Relaxed crystal structures

AgBaYSe3 (Cmcm), relaxed in PBE:
{"group": "Cmcm", "cell": {"a": 4.281, "b": 14.284, "c": 10.782}, "sites": [["Ag", "4c", 0, 0.4698, 0.25], ["Ba", "4c", 0, 0.7511, 0.25], ["Y", "4a", 0, 0, 0], ["Se", "4c", 0, 0.0801, 0.25], ["Se", "8f", 0, 0.3642, 0.0506]]}

Li2BaSnSe4 (I-42m), relaxed in PBE:
{"group": "I-42m", "cell": {"a": 7.155, "c": 8.661}, "sites": [["Ba", "2a", 0, 0, 0], ["Sn", "2b", 0, 0, 0.5], ["Li", "4d", 0, 0.5, 0.25], ["Se", "8i", 0.205, 0.205, 0.3266]]}

Li2BaGeSe4 (I-42m), relaxed in PBE:
{"group": "I-42m", "cell": {"a": 7.029, "c": 8.509}, "sites": [["Ba", "2a", 0, 0, 0], ["Ge", "2b", 0, 0, 0.5], ["Li", "4d", 0, 0.5, 0.25], ["Se", "8i", 0.1953, 0.1953, 0.3363]]}

Ba2GeSe4 (P21/m), relaxed in PBE:
{"group": "P2_1/m", "cell": {"a": 6.86, "b": 7.163, "c": 9.11, "beta": 94.78}, "sites": [["Ba", "2e", 0.3107, 0.25, 0.5356], ["Ba", "2e", 0.7731, 0.25, 0.0954], ["Ge", "2e", 0.1902, 0.75, 0.2857], ["Se", "2e", 0.1742, 0.75, 0.5457], ["Se", "2e", 0.8843, 0.75, 0.1439], ["Se", "4f", 0.3653, 0.4827, 0.2215]]}

Ba2GeSe4 (P21/m), relaxed in PBE:
{"group": "P2_1/m", "cell": {"a": 7.211, "b": 7.163, "c": 9.189, "beta": 108.43}, "sites": [["Ba", "2e", 0.723, 0.25, 0.0508], ["Ba", "2e", 0.2288, 0.75, 0.4307], ["Ge", "2e", 0.2858, 0.25, 0.2056], ["Se", "2e", 0.1219, 0.25, 0.9362], ["Se", "2e", 0.0882, 0.25, 0.3712], ["Se", "4f", 0.5025, 0.9915, 0.2666]]}

KBaTaSe4 (P21/m), relaxed in PBE:
{"group": "P2_1/m", "cell": {"a": 7.484, "b": 7.299, "c": 9.381, "beta": 106.83}, "sites": [["Ba", "2e", 0.7295, 0.25, 0.0496], ["K", "2e", 0.2233, 0.75, 0.4322], ["Ta", "2e", 0.2903, 0.25, 0.1999], ["Se", "2e", 0.1181, 0.25, 0.9393], ["Se", "2e", 0.0858, 0.25, 0.356], ["Se", "4f", 0.4989, 0.9909, 0.2495]]}

KBaNbSe4 (P21/m), relaxed in PBE:
{"group": "P2_1/m", "cell": {"a": 7.489, "b": 7.266, "c": 9.38, "beta": 106.89}, "sites": [["Ba", "2e", 0.7303, 0.25, 0.0502], ["K", "2e", 0.2228, 0.75, 0.4319], ["Nb", "2e", 0.2911, 0.25, 0.2002], ["Se", "2e", 0.1179, 0.25, 0.9394], ["Se", "2e", 0.0867, 0.25, 0.3565], ["Se", "4f", 0.5002, 0.9899, 0.2495]]}

CsBaNbSe4 (P21/m), relaxed in PBE:
{"group": "P2_1/m", "cell": {"a": 7.554, "b": 7.382, "c": 10.058, "beta": 107.18}, "sites": [["Ba", "2e", 0.7342, 0.25, 0.0478], ["Cs", "2e", 0.2201, 0.75, 0.432], ["Nb", "2e", 0.2948, 0.25, 0.1841], ["Se", "2e", 0.116, 0.25, 0.9424], ["Se", "2e", 0.0955, 0.25, 0.3323], ["Se", "4f", 0.5005, 0.9922, 0.2282]]}

BaSeS2 (P-421m), relaxed in PBE:
{"group": "P-42_1m", "cell": {"a": 7.136, "c": 4.122}, "sites": [["Ba", "2a", 0, 0, 0], ["Se", "2c", 0, 0.5, 0.1801], ["S", "4e", 0.1855, 0.6855, 0.4843]]}

CsBaNbSe4 (P21), relaxed in PBE:
{"group": "P2_1", "cell": {"a": 7.554, "b": 7.4, "c": 10.057, "beta": 107.21}, "sites": [["Ba", "2a", 0.7337, 0.235, 0.0479], ["Cs", "2a", 0.2201, 0.7457, 0.4317], ["Nb", "2a", 0.2944, 0.2479, 0.1841], ["Se", "2a", 0.1149, 0.2622, 0.9427], ["Se", "2a", 0.0954, 0.2473, 0.3326], ["Se", "2a", 0.4938, 0.9857, 0.2242], ["Se", "2a", 0.5057, 0.5003, 0.2318]]}

Ba2SiSe4 (P21/m), relaxed in PBE:
{"group": "P2_1/m", "cell": {"a": 7.041, "b": 7.105, "c": 9.255, "beta": 108.37}, "sites": [["Ba", "2e", 0.7156, 0.25, 0.0443], ["Ba", "2e", 0.2197, 0.75, 0.4276], ["Si", "2e", 0.2941, 0.25, 0.2108], ["Se", "2e", 0.1416, 0.25, 0.9522], ["Se", "2e", 0.0881, 0.25, 0.3603], ["Se", "4f", 0.5031, 0.9962, 0.2716]]}
